Relaxed structures: amorphous La50Zr50 oxynitride with 25% N

A learned potential made each cell by melting and quenching, and DFT then relaxed it at 0 K.

A cell of the glass, with its volume free (La19N15O44Zr19), relaxed in r2SCAN+rVV10:
97
Lattice="11.5628 0 0 0 11.5628 0 0 0 11.5628" pbc="T T T"
O 6.445 5.899 0.02
Zr 2.168 7.829 0.088
N 7.655 2.128 0.159
O 2.331 5.11 0.237
Zr 10.074 5.663 0.345
La 9.899 2.035 0.408
Zr 4.54 5.362 0.469
La 2.896 11.339 0.578
O 0.221 6.994 0.708
La 10.576 9.134 0.785
Zr 7.394 7.622 0.941
O 2.28 2.041 1.2
N 11.445 4.131 1.307
O 1.384 9.383 1.29
La 5.872 2.229 1.632
O 3.165 6.903 1.687
O 8.78 5.35 1.823
Zr 1.219 5.562 2.144
O 5.179 4.499 2.196
N 8.377 8.739 2.486
O 6.515 0.233 2.554
O 6.238 6.881 2.661
O 3.058 11.41 2.878
O 10.427 1.989 2.986
Zr 9.988 4.012 3.103
O 8.004 3.258 3.248
La 8.456 10.991 3.345
Zr 7.003 4.942 3.42
O 11.157 5.975 3.388
N 2.184 4.512 3.551
La 2.117 2.065 3.675
La 1.764 9.516 3.68
La 4.047 6.087 3.862
Zr 7.117 8.016 4.179
O 11.046 9.037 4.228
O 4.263 2.077 4.445
La 4.938 11.372 4.41
N 8.22 6.067 4.596
Zr 10.045 7.305 4.572
O 6.8 10 4.622
O 2.214 7.282 4.695
O 0.713 11.393 4.939
O 10.466 3.969 5.018
O 5.649 4.61 4.989
O 3.504 9.713 5.214
O 5.402 7.549 5.318
La 10.621 1.662 5.449
O 8.626 8.439 5.571
O 9.393 11.163 5.622
La 1.088 5.115 5.661
O 1.174 2.693 5.901
N 6.365 1.075 6.232
Zr 5.181 2.804 6.173
Zr 11.267 10.204 6.181
O 10.74 6.536 6.261
Zr 3.055 8.165 6.45
La 9.023 4.762 6.816
La 7.596 10.065 6.878
N 1.115 8.813 6.998
La 5.953 6.141 7.077
N 3.445 6.088 7.212
O 9.437 2.517 7.296
N 6.747 3.71 7.439
Zr 7.545 1.785 7.699
O 3.869 2.431 7.677
N 11.522 11.502 7.864
O 0.822 4.973 8.122
O 3.877 9.074 8.121
La 1.191 2.227 8.234
O 6.423 8.315 8.274
La 11.258 7.392 8.436
N 9.458 9.101 8.372
N 8.178 6.066 8.621
O 8.274 0.045 8.753
La 1.989 10.192 8.91
Zr 2.584 5.538 8.969
O 6.204 1.686 9.3
Zr 10.169 10.797 9.283
Zr 8.09 7.872 9.442
O 2.7 0.776 9.696
Zr 4.268 2.09 9.727
O 2.594 3.53 9.736
O 1.61 7.174 9.728
Zr 4.888 8.413 9.841
La 7.282 4.116 10.178
O 0.053 9.554 10.192
O 4.142 6.558 10.265
O 0.154 2.188 10.438
O 9.549 4.216 10.703
La 7.04 0.001 10.873
N 3.365 9.312 10.878
O 4.922 3.651 11.046
N 6.601 8.826 11.012
N 9.15 7.466 11.31
O 9.559 11.187 11.363
O 4.846 0.854 11.451
Zr 1.427 3.277 11.537

A cell of the glass, with its volume free (La19N15O46Zr20), relaxed in r2SCAN+rVV10:
100
Lattice="11.5206 0 0 0 11.5206 0 0 0 11.5206" pbc="T T T"
La 11.242 6.485 0.104
O 10.491 4.182 0.264
O 5.237 1.78 0.36
N 6.145 6.014 0.556
O 1.625 5.365 0.789
O 0.929 8.498 0.761
O 6.813 8.749 0.848
Zr 5.863 4.029 0.918
Zr 8.779 8.439 0.88
O 2.499 10.816 0.948
La 11.507 10.659 1.042
La 6.022 11.093 1.154
O 3.753 7.621 1.314
La 9.008 2.7 1.507
O 3.851 3.989 1.67
La 0.72 3.135 1.766
O 9.682 6.857 1.863
Zr 5.72 7.314 2.144
Zr 2.808 5.994 2.326
O 9.644 9.668 2.271
O 7.747 0.784 2.471
O 10.872 1.264 2.739
N 7.004 3.645 2.766
La 2.736 9.424 2.82
O 2.38 1.666 2.945
O 5.353 9.292 2.963
O 10.355 4.291 3.192
N 1.848 4.445 3.501
N 4.629 5.944 3.472
Zr 9.164 5.851 3.509
O 7.24 6.693 3.465
Zr 3.415 3.144 3.648
O 1.981 7.266 3.711
O 0.701 10.273 3.689
La 9.478 11.224 3.801
Zr 6.748 1.787 3.942
O 5.367 0.36 4.177
Zr 6.23 4.949 4.364
O 10.532 6.63 4.72
La 1.02 0.939 4.832
O 5.265 3.058 4.759
Zr 0.373 5.012 4.803
Zr 5.748 9.887 4.89
O 3.615 9.384 5.042
O 7.77 9.89 5.047
O 8.146 1.443 5.313
O 8.119 5.066 5.363
La 3.576 6.847 5.543
La 0.041 8.697 5.475
O 2.65 2.599 5.568
O 11.402 3.357 5.796
O 5.659 8.137 5.956
O 10.862 11.072 6.044
O 5.386 5.398 6.241
N 1.522 5.567 6.425
La 7.545 7.211 6.696
La 4.466 1.536 6.783
N 2.347 11.447 6.764
La 8.817 3.163 6.93
O 5.436 10.849 6.901
Zr 3.319 9.727 7.021
La 8.64 10.844 7.03
N 1.771 8.371 7.103
O 9.628 8.372 7.098
Zr 1.581 3.527 7.247
N 6.528 2.896 7.936
O 3.495 3.602 8.026
Zr 0.672 11.417 8.041
N 0.623 1.873 8.081
Zr 5.431 4.512 8.135
Zr 1.335 6.667 8.265
O 9.032 1.363 8.599
O 4.36 9.063 8.719
O 10.352 10.526 8.697
O 9.437 4.454 8.782
N 6.79 5.997 8.775
N 7.548 9.4 8.81
O 0.994 4.634 9.001
O 4.765 0.919 9.106
Zr 5.761 10.574 9.096
Zr 9.6 8.539 9.26
O 11.457 7.508 9.439
O 2.894 6.666 9.538
O 1.661 10.824 9.734
La 10.928 2.877 9.858
Zr 6.403 2.11 10.03
Zr 8.15 5.181 10.122
O 5.092 3.916 10.214
Zr 9.074 11.485 10.187
La 6.01 7.66 10.269
N 7.081 0.192 10.531
La 2.87 4.463 10.511
N 8.825 7.095 10.648
La 2.637 8.89 10.73
La 3.13 0.869 10.921
O 4.781 10.173 10.926
N 9.734 9.682 11.088
O 1.563 2.569 11.185
N 7.591 3.415 11.223
O 10.195 1.089 11.41

A cell of the glass, with its volume free (La19N15O44Zr19), relaxed in r2SCAN+rVV10:
97
Lattice="11.5455 0 0 0 11.5455 0 0 0 11.5455" pbc="T T T"
O 0.087 9.62 0.001
N 8.124 0.811 0.103
O 3.715 6.55 0.323
Zr 10.324 8.066 0.826
O 0.278 0.796 0.916
O 2.839 9.307 0.931
N 5.743 9.614 0.889
N 4.96 2.689 1.045
O 2.133 3.344 1.143
N 8.842 9.806 1.332
Zr 1.314 10.624 1.273
O 3.242 0.184 1.35
N 0.448 7.054 1.424
La 0.233 4.678 1.473
La 7.801 4.934 1.685
O 6.152 6.75 1.755
La 9.582 0.499 1.858
Zr 7.456 8.394 2.042
Zr 3.359 2.111 2.117
O 8.999 6.999 2.121
O 9.967 3.517 2.177
La 4.37 9.64 2.979
N 0.749 9.777 3.029
Zr 1.212 7.579 3.268
O 8.043 1.132 3.488
O 1.235 5.393 3.627
O 1.889 1.28 3.688
O 6.555 8.919 3.773
O 7.63 4.191 3.858
O 3.839 3.046 4.012
N 3.123 7.741 4.041
O 5.376 0.104 4.268
La 9.574 2.908 4.311
Zr 1.031 11.154 4.487
O 10.72 0.418 4.551
La 6.229 2.432 4.639
La 3.951 5.535 4.628
O 3.03 10.334 4.824
O 9.081 8.552 4.904
La 7.846 10.709 4.914
La 7.909 6.423 5.097
O 9.91 5.233 5.167
Zr 2.213 2.499 5.339
N 0.577 7.495 5.327
O 0.238 3.06 5.483
Zr 0.295 5.325 5.491
O 5.834 4.786 5.728
Zr 2.441 8.453 5.902
Zr 4.454 11.367 6.014
O 2.475 4.423 6.071
O 8.262 1.561 6.178
Zr 10.565 8.805 6.162
O 0.785 10.094 6.291
N 2.507 0.992 6.71
O 5.299 1.561 6.735
O 6.179 10.429 6.739
La 10.592 1.131 6.904
O 9.595 10.546 6.949
N 3.467 6.988 6.97
O 7.023 7.009 7.122
O 3.553 9.856 7.254
O 0.462 5.34 7.51
O 10.161 7.865 7.805
La 6.292 4.779 7.992
Zr 2.532 5.42 7.981
La 5.244 8.405 7.98
La 7.419 0.532 8.197
Zr 1.919 10.786 8.165
O 0.197 0.159 8.745
O 4.134 4.301 8.653
N 9.03 5.063 8.74
La 4.09 1.837 8.781
O 1.201 9.063 8.818
O 9.544 1.711 8.907
O 6.662 2.599 9.165
Zr 11.089 5.659 9.343
La 8.233 7.294 9.273
La 10.515 9.761 9.353
O 8.095 9.949 9.444
O 5.835 6.61 9.664
O 2.339 2.785 9.807
N 1.685 5.712 9.847
Zr 8.914 3.424 9.863
O 2.778 11.485 9.867
O 4.273 8.86 10.15
N 5.698 0.197 10.295
La 0.52 1.833 10.435
N 10.423 7.279 10.494
O 10.839 3.958 10.601
La 1.877 7.838 10.858
La 3.599 4.442 11.113
Zr 4.238 10.658 11.224
Zr 6.517 2.045 11.311
N 7.568 3.841 11.309
Zr 7.411 10.438 11.302
O 7.504 7.997 11.379
Zr 5.402 7.565 11.453

A cell of the glass, with its volume free (La19N15O44Zr19), relaxed in r2SCAN+rVV10:
97
Lattice="11.3559 0 0 0 11.3559 0 0 0 11.3559" pbc="T T T"
O 0.542 0.027 0.234
O 2.032 3.495 0.286
La 2.641 1.206 0.445
La 3.066 5.958 0.449
O 8.434 11.317 0.445
O 10.343 8.826 0.598
O 0.908 5.739 0.814
O 6.266 10.007 0.826
O 4.723 2.759 0.937
O 6.298 4.896 0.868
Zr 8.246 9.287 1.177
N 10.411 3.643 1.317
Zr 8.326 4.048 1.327
La 6.202 0.909 1.36
La 10.275 1.217 1.39
O 6.923 7.597 1.671
La 10.461 6.702 1.811
Zr 0.99 3.837 1.997
O 2.722 7.798 2.005
La 4.707 9.015 2.18
La 0.926 9.72 2.314
O 3.916 11.283 2.256
O 1.152 1.89 2.54
O 3.496 5.154 2.581
Zr 5.278 4.056 2.654
O 8.612 5.563 2.722
N 7.587 2.909 2.892
N 8.999 8.462 3.033
O 10.473 11.052 3.099
N 7.341 11.252 3.136
N 0.446 7.804 3.643
O 0.85 5.03 3.669
Zr 7.436 7.242 3.794
Zr 2.262 6.699 3.867
O 6.227 5.352 3.986
O 5.651 8.151 3.997
Zr 8.775 10.308 4.123
N 5.014 2.759 4.174
O 1.61 10.828 4.332
La 3.481 0.972 4.41
Zr 7.054 1.516 4.481
Zr 8.526 4.343 4.509
La 11.244 1.116 4.938
O 3.102 8.228 4.938
Zr 10.34 7.634 5.186
N 8.707 6.275 5.306
O 5.569 0.215 5.373
N 8.801 0.737 5.432
N 10.283 3.467 5.356
O 7.772 8.955 5.426
O 2.831 5.358 5.485
O 1.808 2.503 5.672
Zr 0.814 4.483 5.742
O 10.549 9.644 5.682
La 4.985 4.561 5.878
N 7.441 3.314 6.017
La 1.559 9.42 6.048
La 5.296 9.005 6.075
N 0.384 6.565 6.23
Zr 9.177 2.594 6.996
O 5.807 6.695 7.046
N 3.185 0.161 7.117
La 8.776 10.311 7.245
La 5.682 1.054 7.507
O 10.981 1.174 7.495
Zr 2.346 2.211 7.706
La 8.229 6.097 7.676
O 1.214 4.139 7.824
O 6.428 10.159 7.832
O 4.259 2.933 7.905
O 9.37 8.098 7.977
O 8.037 1.237 8.113
La 1.498 6.587 8.229
N 3.585 8.458 8.261
O 9.358 4.117 8.352
Zr 4.784 6.836 8.83
O 0.783 9.815 8.807
Zr 2.763 10.419 8.864
Zr 0.04 0.42 9.416
N 1.942 1.163 9.417
O 3.468 5.513 9.377
O 6.481 5.552 9.455
O 9.556 10.626 9.483
O 11.149 6.795 9.732
Zr 10.025 8.535 9.887
O 6.152 0.943 10.029
La 5.841 9.719 10.007
Zr 8.281 1.061 10.093
La 10.825 4.33 10.247
O 10.177 1.888 10.261
La 5.554 3.489 10.271
N 8.033 8.347 10.58
O 3.739 10.605 10.589
O 5.11 7.474 10.788
O 7.694 2.718 11.18
Zr 7.069 6.606 11.232
O 8.896 5.596 11.254

A cell of the glass, with its volume free (La21N15O47Zr19), relaxed in r2SCAN+rVV10:
102
Lattice="11.6891 0 0 0 11.6891 0 0 0 11.6891" pbc="T T T"
O 6.049 2.367 0.111
Zr 0.798 8.051 0.234
O 7.372 8.705 0.341
O 11.034 1.266 0.449
O 10.976 9.642 0.715
N 2.209 6.672 0.827
O 2.172 9.472 0.989
La 3.686 2.303 1.089
O 0.176 3.669 1.143
O 8.486 5.968 1.182
Zr 6.299 10.357 1.265
O 11.273 6.875 1.504
O 7.812 0.164 1.578
N 8.715 2.886 1.624
O 5.227 6.518 1.697
La 0.695 11.335 1.689
Zr 3.652 7.899 1.858
La 9.287 8.12 1.891
O 5.147 0.516 1.997
Zr 6.732 1.988 2.028
Zr 10.551 2.412 2.205
N 4.985 9.429 2.446
O 3.039 4.056 2.637
La 1.111 5.501 2.622
O 2.166 1.421 2.883
N 5.978 3.676 2.962
O 7.814 9.707 3.118
La 8.203 4.839 3.169
Zr 4.685 5.261 3.3
N 10.567 0.59 3.443
La 3.733 11.202 3.632
N 3.334 7.134 3.668
Zr 8.543 11.559 3.684
O 10.445 3.811 3.815
O 9.012 6.876 3.79
N 1.412 10.174 3.837
O 7.225 1.29 4.131
Zr 2.539 2.825 4.341
La 6.228 8.327 4.259
O 6.101 5.937 4.787
N 0.878 6.306 4.849
Zr 1.631 8.221 4.772
O 3.886 4.263 5.026
Zr 11.537 10.848 4.988
O 3.823 1.528 5.089
O 4.903 10.063 5.282
La 5.939 3.075 5.562
La 10.468 6.068 5.575
La 10.489 2.265 5.701
N 11.206 8.913 5.726
N 9.116 11.101 5.672
O 1.316 3.012 5.906
O 7.795 7.937 6.122
O 8.256 2.908 6.446
N 0.528 0.302 6.533
N 2.59 8.412 6.524
Zr 9.297 9.232 6.483
La 3.428 5.969 6.552
Zr 4.318 9.521 7.066
Zr 6.763 6.417 7.177
O 5.104 7.654 7.241
La 2.929 1.306 7.317
O 10.824 3.978 7.302
La 7.523 0.664 7.376
O 5.672 4.756 7.373
O 8.558 5.509 7.44
O 5.379 1.749 7.455
O 10.81 6.864 7.68
O 6.12 10.467 7.826
O 9.762 1.404 7.996
O 3.083 3.608 8.054
Zr 1.037 3.984 8.114
La 0.829 8.305 8.132
O 1.777 5.962 8.154
O 3.243 10.795 8.3
Zr 11.458 0.445 8.364
Zr 9.046 3.656 8.446
N 9.293 9.169 8.555
N 1.005 1.923 8.953
Zr 9.349 7.029 8.966
O 7.177 7.248 9.093
O 7.534 2.487 9.175
La 5.253 3.26 9.339
O 0.172 10.504 9.609
La 6.921 9.531 9.668
O 8.708 5.229 9.98
O 0.652 4.467 10.081
O 10.18 3.032 10.181
O 1.997 8.254 10.193
O 5.011 5.327 10.331
La 2.745 5.681 10.428
Zr 10.2 9.744 10.424
O 8.632 11.049 10.42
N 10.637 7.619 10.526
La 2.955 10.518 10.606
Zr 0.784 2.476 10.966
O 2.77 3.31 11.031
La 8.626 1.57 11.142
O 5.23 10.373 11.181
La 6.735 6.303 11.413
La 10.379 5.123 11.553
O 2.058 0.78 11.678

A cell of the glass, with its volume free (La19N15O46Zr20), relaxed in r2SCAN+rVV10:
100
Lattice="11.5165 0 0 0 11.5165 0 0 0 11.5165" pbc="T T T"
Zr 3.057 0.329 0.436
O 4.933 8.325 0.37
N 11.179 7.604 0.524
N 4.838 4.769 0.786
O 2.433 6.504 0.804
O 9.407 1.613 1.003
O 6.637 2.715 1.076
O 7.629 5.401 1.128
O 10.291 4.625 1.326
Zr 6.601 9.432 1.308
O 3.668 2.125 1.429
O 1.257 3.474 1.624
N 8.146 8.175 1.714
N 10.912 10.412 1.655
N 7.511 11.164 1.796
La 2.983 8.512 2.036
Zr 10.441 8.458 2.306
Zr 5.093 3.439 2.449
La 8.533 3.476 2.391
O 2.633 11.437 2.424
Zr 9.33 0.1 2.483
La 0.496 5.577 2.487
O 4.925 9.945 2.521
Zr 7.696 6.567 2.845
Zr 2.145 2.086 2.888
N 0.833 8.12 3.269
O 0.3 1.425 3.472
N 9.604 6.55 3.464
N 6.33 4.671 3.589
O 3.692 6.898 3.694
Zr 4.695 0.025 3.839
O 5.722 1.752 3.795
O 8.914 1.527 3.888
N 3.312 3.496 3.866
O 9.736 10.003 3.954
La 0.624 10.581 3.965
O 6.538 7.462 4.493
Zr 5.199 5.978 4.737
O 8.923 4.048 4.776
O 0.125 4.775 4.751
N 3.043 0.745 4.903
La 10.682 2.362 5.232
La 8.04 9.364 5.24
O 5.603 10.383 5.234
La 1.925 6.969 5.332
Zr 9.938 5.751 5.406
La 6.998 2.957 5.534
Zr 3.134 2.739 5.814
O 1.239 9.125 6.003
O 11.133 0.153 6.116
O 9.052 7.504 6.24
O 4.21 7.006 6.385
O 2.66 4.701 6.536
O 6.1 5.036 6.459
Zr 5.016 8.851 6.494
O 0.055 6.545 6.723
O 1.403 2.24 6.798
La 2.109 11.096 6.828
O 8.789 1.795 7.039
O 4.82 2.56 7.052
O 9.027 10.208 7.273
N 9.392 4.76 7.417
La 10.928 8.553 7.528
N 6.516 8.664 7.748
O 3.697 9.574 7.707
La 0.547 4.534 7.849
Zr 10.106 0.399 7.868
La 7.598 6.469 7.898
La 4.306 4.968 8.14
Zr 8.961 3.215 8.617
O 0.435 11.247 8.639
O 3.254 0.682 8.661
O 6.305 11.413 8.748
Zr 5.139 1.547 8.881
N 10.83 2.349 8.928
Zr 7.856 9.76 8.967
Zr 1.411 1.603 9.095
O 2.164 3.473 9.179
O 8.94 8.038 9.272
O 7.05 2.51 9.395
O 0.719 8.407 9.44
O 9.287 11.192 9.731
O 3.149 6.251 9.817
La 4.575 9.814 9.82
N 6.125 5.854 9.898
O 4.748 3.272 9.962
O 0.188 5.286 10.232
O 8.733 4.092 10.508
Zr 1.154 6.94 10.718
O 6.888 9.851 10.818
O 4.812 0.436 10.894
La 0.015 10.23 10.939
Zr 6.532 4.078 10.954
N 1.459 1.285 11.11
La 7.462 0.757 11.235
Zr 4.637 6.469 11.219
La 9.245 6.364 11.252
La 2.809 3.836 11.38
O 2.579 9.946 11.384
La 10.976 2.945 11.473
